Relaxed point defects in BiYS2Se (R3m)

Each is one defect in a periodic cell, named by the atoms that it adds and removes. Nearby atoms may have rearranged, and its site needn't be the most stable one. Unless it was free, the lattice is the bulk crystal's, which may come from another functional.

One S vacancy (Bi10S19Se10Y10, charge +2), relaxed in r2SCAN+rVV10:
49
Lattice="-10.0826 3.4927 0 -4.0331 -4.657 -9.3904 -6.0496 -5.8212 9.3904" pbc="T T T"
Bi -12.101 -2.334 -7.494
Bi -8.083 -2.297 -7.418
Se -14.102 -3.465 -5.853
Se -10.096 -3.487 -5.864
Se -12.118 -0.028 -5.859
Se -6.042 -3.521 -5.826
S -8.033 -4.696 -2.969
S -16.154 -4.622 -2.963
S -12.111 -4.601 -2.979
S -10.094 -1.207 -2.96
S -5.996 -1.164 -2.989
Y -10.112 -5.856 -1.763
Y -18.18 -5.869 -1.748
Y -14.127 -5.8 -1.719
Y -8 -2.337 -1.738
Y -10.1 1.148 -1.722
Y -6.262 -5.951 -1.525
Y -11.874 -2.451 -1.523
Y -4.028 -2.076 -1.535
S -5.953 -3.542 -0.124
S -14.113 -3.408 -0.094
S -12.178 -0.051 -0.112
S -16.111 -6.989 -0.009
S -12.09 -6.984 -0.027
S -8.125 -7.03 -0.002
S -10.009 -3.533 0.004
S -8.055 -0.01 -0.033
S -4.03 0.076 -0.007
Bi -10.122 -8.176 1.952
Bi -16.138 -4.67 2.017
Bi -12.078 -4.665 2.001
Bi -8.047 -4.68 2.049
Bi -14.099 -1.164 1.96
Bi -10.051 -1.163 1.997
Bi -2.015 -1.16 1.983
Bi -6.053 -1.144 1.989
Se -12.081 -2.324 3.542
Se -4.027 -2.324 3.538
Se -14.109 -5.817 3.569
Se -10.082 -5.831 3.56
Se -6.03 -5.835 3.576
Se -8.061 -2.314 3.57
S -8.108 -6.999 6.419
S -14.153 -3.515 6.372
S -10.092 -3.458 6.395
S -6.049 -3.504 6.36
Y -12.122 -4.609 7.64
Y -8.063 -4.616 7.639
S -6.047 -5.821 9.362

One S vacancy (Bi10S19Se10Y10, charge -2), loosely relaxed in r2SCAN+rVV10:
49
Lattice="-10.0826 3.4927 0 -4.0331 -4.657 -9.3904 -6.0496 -5.8212 9.3904" pbc="T T T"
Bi -13.071 -1.973 -8.408
Bi -8.154 -2.344 -7.338
Se -13.947 -3.301 -6.151
Se -6.048 -3.566 -5.865
Se -10.117 -3.448 -5.888
Se -12.044 0.225 -5.584
S -15.946 -4.586 -3.092
S -8.026 -4.783 -2.95
S -12.024 -4.724 -2.978
S -10.06 -1.273 -2.994
S -14.06 -1.153 -2.975
S -6.011 -1.152 -2.963
S -1.925 -1.111 -2.712
Y -17.87 -5.692 -1.816
Y -8.015 -2.424 -1.751
Y -14.049 -5.808 -1.654
Y -5.961 -5.801 -1.664
Y -12.092 -2.41 -1.705
Y -4.024 -2.345 -1.675
Y -10.043 -5.877 -1.632
Y -10.074 0.961 -1.646
S -16.081 -6.904 -0.083
S -5.983 -3.524 -0.051
S -8.01 -0.248 -0.086
S -12.069 -6.992 -0.007
S -7.973 -7.04 -0.015
S -14.054 -3.51 -0.047
S -10.052 -3.549 -0.017
S -12.096 -0.09 -0.018
S -4.072 0.025 0.023
Bi -2.025 -1.124 1.849
Bi -10.041 -1.129 1.903
Bi -9.936 -8.441 2.02
Bi -12.059 -4.681 2.014
Bi -8.092 -4.669 2.023
Bi -14.156 -1.139 1.987
Bi -16.216 -4.734 2.122
Bi -6.064 -1.077 2.072
Se -12.081 -2.285 3.507
Se -14.09 -5.826 3.616
Se -6.043 -5.81 3.576
Se -10.062 -5.707 3.585
Se -4.126 -2.394 3.586
Se -8.096 -2.303 3.561
S -10.148 -3.493 6.436
S -6.033 -3.63 6.603
S -14.195 -3.467 6.592
Y -12.142 -4.66 7.774
Y -8.211 -4.563 7.752

One S vacancy (Bi10S19Se10Y10, charge -1, atomic moments summing to 0.6 μB), loosely relaxed in r2SCAN+rVV10:
49
Lattice="-10.0826 3.4927 0 -4.0331 -4.657 -9.3904 -6.0496 -5.8212 9.3904" pbc="T T T"
Bi -12.259 -2.242 -7.713
Bi -8.124 -2.355 -7.34
Se -14.082 -3.429 -5.936
Se -12.13 -0.046 -5.948
Se -9.98 -3.533 -5.788
Se -6.011 -3.503 -5.843
S -12.065 -4.681 -2.975
S -16.064 -4.623 -3.033
S -14.089 -1.151 -2.965
S -10.075 -1.248 -3.009
S -6.042 -1.167 -2.95
S -8.047 -4.689 -2.946
Y -14.091 -5.793 -1.691
Y -10.063 -5.837 -1.673
Y -6.011 -5.803 -1.684
Y -17.982 -5.739 -1.733
Y -12.108 -2.366 -1.693
Y -8.041 -2.373 -1.684
Y -4.034 -2.335 -1.666
Y -10.087 0.976 -1.711
S -16.099 -6.963 -0.029
S -12.102 -6.951 -0.023
S -8.014 -7.015 -0.028
S -14.099 -3.508 -0.041
S -10.063 -3.515 -0.012
S -6.016 -3.504 -0.033
S -8.091 -0.05 -0.036
S -12.07 -0.027 -0.02
S -4.076 0.021 0.004
Bi -10.182 -8.426 1.752
Bi -1.822 -0.945 1.766
Bi -16.141 -4.655 1.988
Bi -12.069 -4.67 1.996
Bi -8.107 -4.675 2.003
Bi -14.13 -1.114 2.002
Bi -10.081 -1.144 2.003
Bi -6.005 -1.141 2.072
Se -10.078 -5.812 3.495
Se -4.036 -2.349 3.527
Se -14.11 -5.809 3.574
Se -6.062 -5.836 3.566
Se -12.108 -2.313 3.552
Se -8.083 -2.336 3.569
S -10.164 -3.468 6.408
S -8.005 -6.939 6.586
S -6.058 -3.595 6.584
S -14.193 -3.462 6.552
Y -12.14 -4.667 7.722
Y -8.23 -4.567 7.71

One Se vacancy (Bi10S20Se9Y10, charge +2), loosely relaxed in r2SCAN+rVV10:
49
Lattice="-10.0826 3.4927 0 -4.0331 -4.657 -9.3904 -6.0496 -5.8212 9.3904" pbc="T T T"
Bi -12.113 -2.451 -7.518
Bi -8.137 -2.34 -7.428
Se -14.075 -3.483 -5.872
Se -10.13 -3.506 -5.861
Se -6.061 -3.456 -5.88
S -16.156 -4.645 -3.016
S -8.079 -4.634 -3.005
S -10.062 -1.163 -2.953
S -12.124 -4.653 -2.866
S -14.105 -1.2 -2.925
S -6.077 -1.157 -2.93
Y -14.196 -5.821 -1.763
Y -18.163 -5.818 -1.726
Y -10.061 -5.837 -1.72
Y -6.084 -5.816 -1.732
Y -8.059 -2.365 -1.706
Y -12.048 -2.289 -1.687
Y -4.046 -2.341 -1.701
Y -10.102 1.196 -1.749
S -16.083 -6.989 -0.042
S -8.057 -6.965 -0.029
S -10.062 -3.478 0.017
S -6.07 -3.49 0.02
S -12.09 -0.007 0.02
S -4.008 0 0
S -11.904 -7.106 0.126
S -14.307 -3.627 0.12
S -8.05 0.213 0.121
Bi -10.204 -8.101 1.877
Bi -16.031 -4.583 1.893
Bi -2.007 -1.142 1.925
Bi -8.049 -4.663 1.96
Bi -10.092 -1.205 2.021
Bi -6.016 -1.22 2.001
Bi -14.078 -1.099 2.005
Bi -12.067 -4.618 2.053
Se -14.131 -5.791 3.527
Se -10.1 -5.85 3.537
Se -6.01 -5.835 3.519
Se -12.094 -2.309 3.604
Se -8.044 -2.345 3.564
Se -3.999 -2.317 3.572
S -8.099 -7.024 6.368
S -14.113 -3.491 6.413
S -10.046 -3.486 6.405
S -6.051 -3.495 6.397
Y -8.054 -4.708 7.633
Y -12.068 -4.626 7.655
S -16.142 -2.344 9.35

One Se vacancy (Bi10S20Se9Y10, charge -2), relaxed in r2SCAN+rVV10:
49
Lattice="-10.0826 3.4927 0 -4.0331 -4.657 -9.3904 -6.0496 -5.8212 9.3904" pbc="T T T"
Bi -7.857 -2.276 -7.324
Bi -11.911 -2.311 -7.246
Se -5.85 -3.51 -5.86
Se -9.915 -3.556 -5.805
Se -14.095 -3.491 -5.816
S -16.181 -4.639 -2.98
S -12.168 -4.622 -3.004
S -8.074 -4.644 -3.017
S -14.116 -1.122 -3.007
S -10.111 -1.129 -3.042
S -6.021 -1.122 -2.928
Y -10.113 -5.769 -1.753
Y -8.09 -2.31 -1.764
Y -18.212 -5.768 -1.727
Y -14.157 -5.751 -1.669
Y -6.052 -5.799 -1.723
Y -12.117 -2.304 -1.724
Y -4.013 -2.314 -1.696
Y -10.087 1.167 -1.695
S -12.181 -6.907 -0.075
S -8.131 -6.888 -0.138
S -10.08 -3.451 -0.079
S -6.022 -3.492 -0.054
S -14.105 -3.43 -0.061
S -8.102 -0.107 -0.068
S -12.077 0.008 -0.027
S -4.024 -0.013 0.01
S -16.243 -6.817 0.099
Bi -9.811 -8.128 1.876
Bi -12.107 -4.698 1.943
Bi -10.061 -1.144 1.931
Bi -7.993 -4.692 1.951
Bi -14.178 -1.299 1.958
Bi -5.995 -1.176 1.97
Bi -1.932 -1.158 1.973
Bi -16.82 -5.285 2.381
Se -10.006 -5.811 3.485
Se -6.078 -5.85 3.526
Se -3.997 -2.354 3.493
Se -12.094 -2.345 3.517
Se -8.062 -2.321 3.512
Se -13.917 -5.868 3.597
S -8.061 -6.964 6.413
S -6.129 -3.463 6.41
S -14.103 -3.48 6.473
S -10.171 -3.46 6.51
Y -8.103 -4.632 7.709
Y -12.136 -4.669 7.786
S -6.057 -5.813 9.351

One Se vacancy (Bi10S20Se9Y10, charge -1, atomic moments summing to 0.7 μB), relaxed in r2SCAN+rVV10:
49
Lattice="-10.0826 3.4927 0 -4.0331 -4.657 -9.3904 -6.0496 -5.8212 9.3904" pbc="T T T"
Bi -7.947 -2.335 -7.409
Bi -11.91 -2.124 -7.352
Se -10.001 -3.495 -5.86
Se -5.961 -3.496 -5.831
Se -14.049 -3.422 -5.848
S -16.162 -4.651 -2.969
S -8.081 -4.673 -2.955
S -12.108 -4.644 -2.981
S -6.048 -1.17 -2.965
S -14.115 -1.147 -2.979
S -10.105 -1.147 -2.978
Y -18.188 -5.815 -1.732
Y -14.124 -5.795 -1.716
Y -10.106 -5.816 -1.696
Y -6.044 -5.82 -1.704
Y -12.112 -2.321 -1.706
Y -8.086 -2.326 -1.725
Y -4.03 -2.326 -1.697
Y -10.087 1.164 -1.672
S -12.159 -6.945 -0.05
S -10.071 -10.461 -0.006
S -16.151 -6.971 -0.006
S -8.069 -6.997 -0.02
S -14.109 -3.465 -0.028
S -10.09 -3.483 -0.006
S -6.044 -3.5 -0.021
S -8.071 -0.065 -0.025
S -12.098 -0.002 0.006
S -4.037 -0.005 -0.005
Bi -12.134 -4.656 1.922
Bi -16.393 -4.928 2.042
Bi -8.06 -4.665 1.973
Bi -14.16 -1.239 1.968
Bi -6.032 -1.158 1.951
Bi -1.954 -1.168 1.985
Bi -10.044 -1.102 1.958
Bi -9.896 -8.151 2.061
Se -6.105 -5.903 3.525
Se -14.137 -5.839 3.52
Se -10.094 -5.781 3.527
Se -12.096 -2.329 3.517
Se -8.054 -2.317 3.534
Se -4.023 -2.346 3.515
S -8.066 -6.988 6.436
S -14.127 -3.505 6.438
S -10.121 -3.491 6.446
S -6.09 -3.481 6.421
Y -12.119 -4.68 7.702
Y -8.083 -4.652 7.703

One Se vacancy (Bi10S20Se9Y10, charge -3, atomic moments summing to 0.7 μB), loosely relaxed in r2SCAN+rVV10:
49
Lattice="-10.0826 3.4927 0 -4.0331 -4.657 -9.3904 -6.0496 -5.8212 9.3904" pbc="T T T"
Bi -11.96 -2.165 -7.357
Bi -7.993 -2.193 -7.45
Se -14.089 -3.48 -5.9
Se -9.978 -3.485 -5.884
Se -5.98 -3.482 -5.895
Bi -11.63 0.272 -5.608
S -12.098 -4.651 -3.003
S -8.033 -4.666 -3.012
S -16.14 -4.647 -2.986
S -5.998 -1.162 -2.987
S -14.084 -1.137 -3.011
S -10.06 -1.127 -2.997
Y -8.034 -2.333 -1.764
Y -14.122 -5.795 -1.695
Y -10.048 -5.802 -1.716
Y -6.024 -5.83 -1.704
Y -12.089 -2.338 -1.725
Y -4.003 -2.319 -1.712
Y -10.03 1.186 -1.661
Y -18.111 -5.793 -1.644
S -16.098 -7.036 -0.071
S -12.141 -6.925 -0.096
S -8.061 -6.921 -0.082
S -6.004 -3.49 -0.071
S -14.053 -3.435 -0.095
S -10.049 -3.449 -0.105
S -8.03 -0.086 -0.109
S -12.047 0.018 -0.063
S -3.99 -0.011 -0.069
Bi -12.164 -4.679 1.92
Bi -7.976 -4.725 1.935
Bi -14.179 -1.259 1.934
Bi -10.045 -1.133 1.886
Bi -6.012 -1.115 1.909
Bi -1.96 -1.125 1.94
Bi -9.881 -8.121 2.041
Se -14.107 -5.778 3.42
Se -6.039 -5.848 3.426
Se -10.049 -5.745 3.498
Se -12.083 -2.322 3.474
Se -8.03 -2.289 3.458
Se -4.01 -2.31 3.459
S -8.022 -6.967 6.437
S -14.111 -3.462 6.419
S -10.058 -3.471 6.391
S -6.021 -3.485 6.433
Y -12.076 -4.625 7.663
Y -8.042 -4.608 7.687
S -16.111 -2.312 9.348

One Y vacancy (Bi10S20Se10Y9, charge -3), relaxed in r2SCAN+rVV10:
49
Lattice="-10.0826 3.4927 0 -4.0331 -4.657 -9.3904 -6.0496 -5.8212 9.3904" pbc="T T T"
Bi -12.091 -2.31 -7.535
Bi -8.083 -2.306 -7.512
Se -14.051 -3.452 -5.871
Se -5.96 -3.501 -5.877
Se -10.082 -3.445 -5.889
Se -12.077 -0.007 -5.923
S -16.043 -4.591 -3.016
S -8.062 -4.642 -2.966
S -12.079 -4.631 -2.892
S -10.089 -1.181 -2.926
S -6.044 -1.19 -2.917
S -14.097 -1.144 -2.904
Y -14.195 -5.801 -1.766
Y -10.059 -5.909 -1.73
Y -6.061 -5.894 -1.736
Y -12.093 -2.32 -1.656
Y -8.067 -2.341 -1.683
Y -4.024 -2.32 -1.65
Y -10.032 1.214 -1.732
S -12.075 -6.984 0.007
S -14.101 -3.5 0.01
S -10.066 -3.477 0.028
S -6.045 -3.48 0.038
S -12.114 -0.008 0.027
S -8.073 -0.018 0.012
S -4.028 -0.017 0.021
S -15.967 -7.068 0.083
S -8.031 -6.805 0.105
S -0.146 -0.093 0.099
Bi -10.08 -8.184 1.86
Bi -16.148 -4.666 1.856
Bi -8.054 -4.696 1.929
Bi -1.984 -1.14 1.927
Bi -12.1 -4.653 1.966
Bi -10.045 -1.163 2.008
Bi -6.041 -1.187 2.022
Bi -14.107 -1.143 2.015
Se -10.089 -5.868 3.501
Se -6.057 -5.877 3.528
Se -14.132 -5.808 3.503
Se -4.076 -2.363 3.607
Se -12.09 -2.333 3.579
Se -8.071 -2.276 3.607
S -8.092 -7.004 6.429
S -14.128 -3.612 6.387
S -10.1 -3.517 6.427
S -6.17 -3.44 6.379
Y -8.011 -4.635 7.648
Y -12.165 -4.608 7.66

One Bi vacancy (Bi9S20Se10Y10, charge -3), loosely relaxed in r2SCAN+rVV10:
49
Lattice="-10.0826 3.4927 0 -4.0331 -4.657 -9.3904 -6.0496 -5.8212 9.3904" pbc="T T T"
Bi -12.121 -2.343 -7.474
Bi -8.079 -2.289 -7.438
Se -14.129 -3.507 -5.866
Se -10.089 -3.461 -5.892
Se -6.076 -3.473 -5.882
Se -12.126 -0.022 -5.894
S -16.146 -4.63 -2.964
S -10.113 -1.187 -2.959
S -6.04 -1.177 -2.951
S -8.072 -4.657 -2.927
S -12.098 -4.642 -2.947
S -14.139 -1.159 -2.915
Y -18.148 -5.824 -1.713
Y -14.131 -5.802 -1.699
Y -10.088 -5.81 -1.682
Y -8.059 -2.322 -1.676
Y -10.107 1.146 -1.706
Y -6.049 -5.812 -1.626
Y -12.123 -2.314 -1.63
Y -4.037 -2.343 -1.624
S -8.059 0.032 -0.068
S -16.143 -7.016 -0.042
S -12.098 -7.009 -0.038
S -8.07 -6.994 -0.006
S -14.128 -3.556 -0.034
S -10.109 -3.486 -0.012
S -6.091 -3.461 -0.028
S -12.049 0.024 -0.024
S -4.022 0.013 0.002
Bi -10.104 -8.139 1.963
Bi -7.93 -4.692 2.033
Bi -16.094 -4.517 2.002
Bi -12.104 -4.511 2.006
Bi -5.966 -1.264 1.997
Bi -2.126 -1.278 1.99
Bi -10.175 -1.218 1.993
Se -14.115 -5.784 3.54
Se -10.085 -5.83 3.516
Se -5.987 -5.803 3.493
Se -4.037 -2.39 3.478
Se -12.112 -2.287 3.488
Se -8.024 -2.345 3.545
S -8.104 -6.995 6.446
S -14.116 -3.49 6.413
S -10.07 -3.503 6.444
S -6.056 -3.482 6.44
Y -12.108 -4.658 7.681
Y -8.066 -4.668 7.698
S -16.095 -2.317 9.341

One interstitial S atom (Bi10S21Se10Y10, charge -2), loosely relaxed in r2SCAN+rVV10:
51
Lattice="-10.0826 3.4927 0 -4.0331 -4.657 -9.3904 -6.0496 -5.8212 9.3904" pbc="T T T"
S -13.551 -1.455 -9.19
Bi -7.897 -2.447 -7.676
Bi -11.939 -2.402 -7.286
Se -5.96 -3.51 -5.941
Se -14.117 -3.395 -5.866
Se -12.141 0.012 -5.917
Se -9.751 -3.559 -5.78
S -9.865 -8.007 -2.991
S -12.093 -4.642 -2.955
S -2.056 -1.384 -2.968
S -16.097 -4.615 -2.873
S -8.046 -4.622 -2.881
S -14.131 -1.167 -2.912
S -10.079 -1.174 -2.911
S -6.073 -1.163 -2.932
Y -18.078 -5.847 -1.654
Y -12.102 -2.318 -1.658
Y -6.048 -5.795 -1.616
Y -14.093 -5.738 -1.592
Y -10.071 -5.728 -1.623
Y -4.119 -2.365 -1.611
Y -8.076 -2.318 -1.608
Y -10.066 1.124 -1.606
Y -6.148 1.108 -1.58
S -12.084 -9.327 -0.223
S -16.057 -6.967 0.042
S -8.057 -6.988 -0.005
S -12.114 -0.04 0.04
S -6.102 -3.537 0.055
S -14.104 -3.408 0.05
S -10.066 -3.415 0.056
S -8.123 -0.064 0.07
S -12.068 -6.377 0.212
S -4.561 -0.309 0.236
Bi -10.171 -8.268 1.633
Bi -1.942 -1.02 1.683
Bi -16.129 -4.701 2.015
Bi -8.146 -4.681 2.009
Bi -12.124 -4.566 2.121
Bi -14.107 -1.077 2.055
Bi -10.138 -1.151 2.171
Bi -6.084 -1.201 2.177
Se -10.121 -5.966 3.49
Se -14.122 -5.923 3.496
Se -3.891 -2.223 3.494
Se -6.087 -5.809 3.58
Se -12.191 -2.069 3.743
Se -8.274 -2.536 3.762
S -14.16 -3.52 6.46
S -10.375 -3.371 6.454
Y -8.101 -4.61 6.556

One interstitial S atom (Bi10S21Se10Y10, charge -1, atomic moments summing to 0.7 μB), loosely relaxed in r2SCAN+rVV10:
51
Lattice="-10.0826 3.4927 0 -4.0331 -4.657 -9.3904 -6.0496 -5.8212 9.3904" pbc="T T T"
S -13.631 -1.39 -9.234
Bi -7.954 -2.399 -7.567
Bi -11.996 -2.383 -7.295
Se -5.995 -3.492 -5.885
Se -12.149 0.005 -5.874
Se -9.841 -3.508 -5.787
Se -14.126 -3.417 -5.822
S -9.834 -7.984 -3.042
S -2.057 -1.449 -3.049
S -16.077 -4.607 -2.878
S -12.089 -4.635 -2.941
S -8.054 -4.619 -2.883
S -14.141 -1.157 -2.894
S -10.089 -1.177 -2.909
S -6.075 -1.156 -2.923
Y -18.073 -5.821 -1.678
Y -6.058 -5.788 -1.612
Y -14.083 -5.742 -1.587
Y -10.078 -5.745 -1.624
Y -12.112 -2.312 -1.649
Y -8.08 -2.313 -1.616
Y -4.103 -2.34 -1.615
Y -10.082 1.127 -1.628
S -11.817 -9.546 -0.357
S -8.064 -6.997 0.013
S -16.075 -6.95 0.057
S -6.095 -3.507 0.073
S -14.11 -3.415 0.075
S -10.083 -3.429 0.064
S -12.118 -0.012 0.054
S -8.129 -0.049 0.069
S -12.078 -6.497 0.204
S -4.477 -0.223 0.225
Bi -10.15 -8.212 1.776
Bi -1.99 -1.074 1.819
Bi -16.159 -4.7 2.011
Bi -8.134 -4.66 1.984
Bi -12.14 -4.58 2.058
Bi -6.088 -1.17 2.09
Bi -14.113 -1.088 2.071
Bi -10.151 -1.159 2.161
Se -14.136 -5.914 3.509
Se -10.12 -5.924 3.508
Se -3.946 -2.215 3.523
Se -6.102 -5.801 3.586
Se -8.236 -2.501 3.729
Se -12.191 -2.131 3.731
Y -8.029 -4.668 6.351
S -14.155 -3.509 6.461
S -10.289 -3.409 6.528
Y -12.196 -4.706 7.811

One interstitial Se atom (Bi10S20Se11Y10, charge -2), loosely relaxed in r2SCAN+rVV10:
51
Lattice="-10.0826 3.4927 0 -4.0331 -4.657 -9.3904 -6.0496 -5.8212 9.3904" pbc="T T T"
S -13.52 -1.462 -9.15
Bi -7.887 -2.43 -7.695
Bi -11.925 -2.415 -7.249
Se -5.95 -3.506 -5.96
Se -14.126 -3.393 -5.863
Se -12.132 -0.004 -5.895
Se -9.715 -3.55 -5.76
S -2.06 -1.401 -2.968
S -12.1 -4.67 -2.932
S -8.053 -4.641 -2.857
S -14.132 -1.181 -2.887
S -10.088 -1.174 -2.894
S -6.085 -1.171 -2.927
S -16.084 -4.631 -2.835
Y -18.103 -5.845 -1.659
Y -14.085 -5.77 -1.555
Y -10.078 -5.763 -1.61
Y -6.047 -5.807 -1.592
Y -4.122 -2.362 -1.615
Y -12.101 -2.34 -1.638
Y -8.089 -2.328 -1.596
Y -10.071 1.128 -1.595
Y -6.141 1.103 -1.577
Se -12.063 -9.28 -0.395
S -8.067 -7.009 -0.002
S -16.054 -6.977 0.054
S -6.102 -3.533 0.06
S -14.101 -3.411 0.078
S -10.071 -3.421 0.07
S -8.125 -0.063 0.068
S -12.121 -0.049 0.055
S -12.056 -6.328 0.31
S -4.556 -0.31 0.252
Bi -10.152 -8.284 1.623
Bi -1.94 -1.005 1.66
Bi -16.129 -4.723 2.035
Bi -8.156 -4.679 1.965
Bi -14.115 -1.055 2.066
Bi -12.121 -4.54 2.21
Bi -6.069 -1.172 2.188
Bi -10.17 -1.132 2.173
Se -10.082 -5.955 3.534
Se -14.126 -5.922 3.526
Se -3.877 -2.199 3.486
Se -6.119 -5.797 3.585
Se -8.273 -2.545 3.748
Se -12.208 -2.002 3.779
Y -8.126 -4.624 6.106
S -10.391 -3.368 6.438
S -5.834 -3.354 6.358
S -14.161 -3.523 6.47

One interstitial Se atom (Bi10S20Se11Y10, charge -1, atomic moments summing to 0.7 μB), loosely relaxed in r2SCAN+rVV10:
51
Lattice="-10.0826 3.4927 0 -4.0331 -4.657 -9.3904 -6.0496 -5.8212 9.3904" pbc="T T T"
S -13.78 -1.508 -9.036
Bi -8.061 -2.349 -7.357
Bi -12.062 -2.446 -7.255
Se -5.987 -3.494 -5.837
Se -12.193 -0.006 -5.847
Se -9.866 -3.596 -5.658
Se -14.15 -3.502 -5.713
S -12.162 -4.704 -2.88
S -2.046 -1.309 -2.889
S -14.137 -1.172 -2.86
S -6.092 -1.178 -2.886
S -16.157 -4.677 -2.761
S -8.11 -4.682 -2.8
S -10.123 -1.189 -2.846
Y -10.181 -5.923 -1.622
Y -18.302 -5.84 -1.65
Y -6.068 -5.822 -1.599
Y -12.139 -2.367 -1.611
Y -8.104 -2.351 -1.596
Y -4.09 -2.325 -1.6
Y -10.092 1.127 -1.557
Y -14.144 -5.842 -1.538
Se -10.991 -8.626 -1.322
S -16.16 -7.02 0.105
S -8.039 -7.009 0.064
S -10.135 -3.501 0.08
S -6.074 -3.496 0.072
S -14.129 -3.447 0.132
S -8.071 -0.067 0.107
S -12.142 -0.041 0.091
S -4.185 -0.099 0.186
S -12.222 -6.521 0.406
Bi -10.139 -8.249 1.815
Bi -8.137 -4.656 1.818
Bi -16.2 -4.757 2.002
Bi -1.965 -1.159 1.988
Bi -5.949 -1.107 2.023
Bi -10.213 -1.172 2.14
Bi -14.104 -1.089 2.088
Bi -12.219 -4.587 2.165
Se -10.056 -5.895 3.502
Se -6.143 -5.83 3.519
Se -8.152 -2.432 3.566
Se -3.973 -2.274 3.64
Se -14.213 -5.864 3.668
Se -12.199 -2.093 3.795
Y -8.043 -4.626 5.659
S -5.618 -3.238 5.862
S -14.174 -3.53 6.529
S -10.278 -3.451 6.463
Y -12.145 -4.702 7.817

One interstitial Y atom (Bi10S20Se10Y11, charge +3), loosely relaxed in r2SCAN+rVV10:
51
Lattice="-10.0826 3.4927 0 -4.0331 -4.657 -9.3904 -6.0496 -5.8212 9.3904" pbc="T T T"
Bi -12.114 -2.44 -7.53
Bi -8.182 -2.215 -7.5
Se -12.109 0.011 -6.106
Se -6.055 -3.451 -6.048
Se -14.053 -3.518 -5.819
Se -10.097 -3.42 -5.84
Y -4.005 -2.373 -4.36
S -16.143 -4.624 -3.028
S -12.114 -4.601 -3.025
S -8.051 -4.63 -3.029
S -10.054 -1.176 -2.984
S -5.878 -1.268 -2.786
S -2.161 -1.285 -2.787
S -14.101 -0.999 -2.766
Y -18.155 -5.835 -1.801
Y -14.131 -5.799 -1.801
Y -10.093 -5.801 -1.808
Y -6.114 -5.83 -1.724
Y -8.091 -2.374 -1.677
Y -12.016 -2.35 -1.675
Y -10.014 1.105 -1.686
Y -4.033 -2.322 -1.031
S -12.125 -6.955 -0.097
S -8.064 -6.977 -0.086
S -16.117 -6.97 -0.038
S -14.099 -3.476 -0.036
S -10.06 -3.515 -0.015
S -8.036 -0.032 0
S -6.145 -3.57 0.097
S -11.977 -0.063 0.119
S -4.014 0.129 0.083
Bi -10.12 -8.139 1.522
Bi -16.085 -4.554 1.863
Bi -12.2 -4.612 1.882
Bi -7.998 -4.629 1.982
Bi -1.943 -1.25 2.01
Bi -10.032 -1.243 2.04
Bi -14.077 -1.179 2.125
Bi -6.035 -1.145 2.12
Se -10.145 -5.869 3.349
Se -14.16 -5.75 3.511
Se -6.06 -5.846 3.592
Se -12.065 -2.389 3.601
Se -8.021 -2.373 3.64
Se -3.973 -2.314 3.626
S -14.105 -3.545 6.401
S -10.103 -3.501 6.358
S -6.079 -3.511 6.376
Y -12.071 -4.614 7.703
Y -8.104 -4.613 7.651
S -16.135 -2.358 9.301

One interstitial Bi atom (Bi11S20Se10Y10, charge +5), loosely relaxed in r2SCAN+rVV10:
51
Lattice="-10.0826 3.4927 0 -4.0331 -4.657 -9.3904 -6.0496 -5.8212 9.3904" pbc="T T T"
Bi -11.991 -2.263 -7.594
Bi -8.122 -2.309 -7.635
Se -14.138 -3.493 -6.269
Se -6.065 -3.485 -6.21
Se -10.102 -3.409 -5.966
Se -12.091 -0.038 -5.903
Bi -6.178 -5.908 -4.51
S -6.053 -1.168 -3.191
S -12.057 -4.648 -3.098
S -10.036 -1.219 -3.121
S -14.311 -1.3 -2.986
S -7.914 -4.719 -2.865
S -16.056 -4.487 -2.832
Y -10.113 1.146 -1.989
Y -4.072 -2.292 -1.887
Y -18.072 -5.865 -1.781
Y -13.971 -5.84 -1.767
Y -12.032 -2.344 -1.831
Y -7.996 -2.238 -1.783
Y -10.11 -5.754 -1.716
Y -6.013 -5.768 -1.15
S -12.078 0.04 -0.268
S -3.976 0.058 -0.299
S -12.019 -7.093 -0.25
S -16.132 -6.992 -0.175
S -8.158 -7.08 -0.055
S -10.002 -3.483 -0.149
S -5.986 -3.347 -0.009
S -7.891 -0.037 -0.05
S -13.966 -3.393 0.106
Bi -1.903 -1.045 1.312
Bi -10.189 -1.234 1.679
Bi -9.945 -8.047 1.899
Bi -6.202 -1.13 1.919
Bi -16.088 -4.743 1.973
Bi -12.066 -4.71 1.962
Bi -8.087 -4.62 1.97
Bi -14.14 -1.243 2.11
Se -8.212 -2.236 3.417
Se -14.067 -5.901 3.477
Se -6.077 -5.931 3.511
Se -10.029 -5.824 3.545
Se -12.045 -2.38 3.493
Se -4.738 -2.72 4.146
S -5.843 -3.348 6.017
S -8.094 -7.02 6.155
S -10.114 -3.376 6.182
S -14.115 -3.434 6.255
Y -8.186 -4.68 7.359
Y -12.092 -4.652 7.459
S -6.152 -5.82 9.125
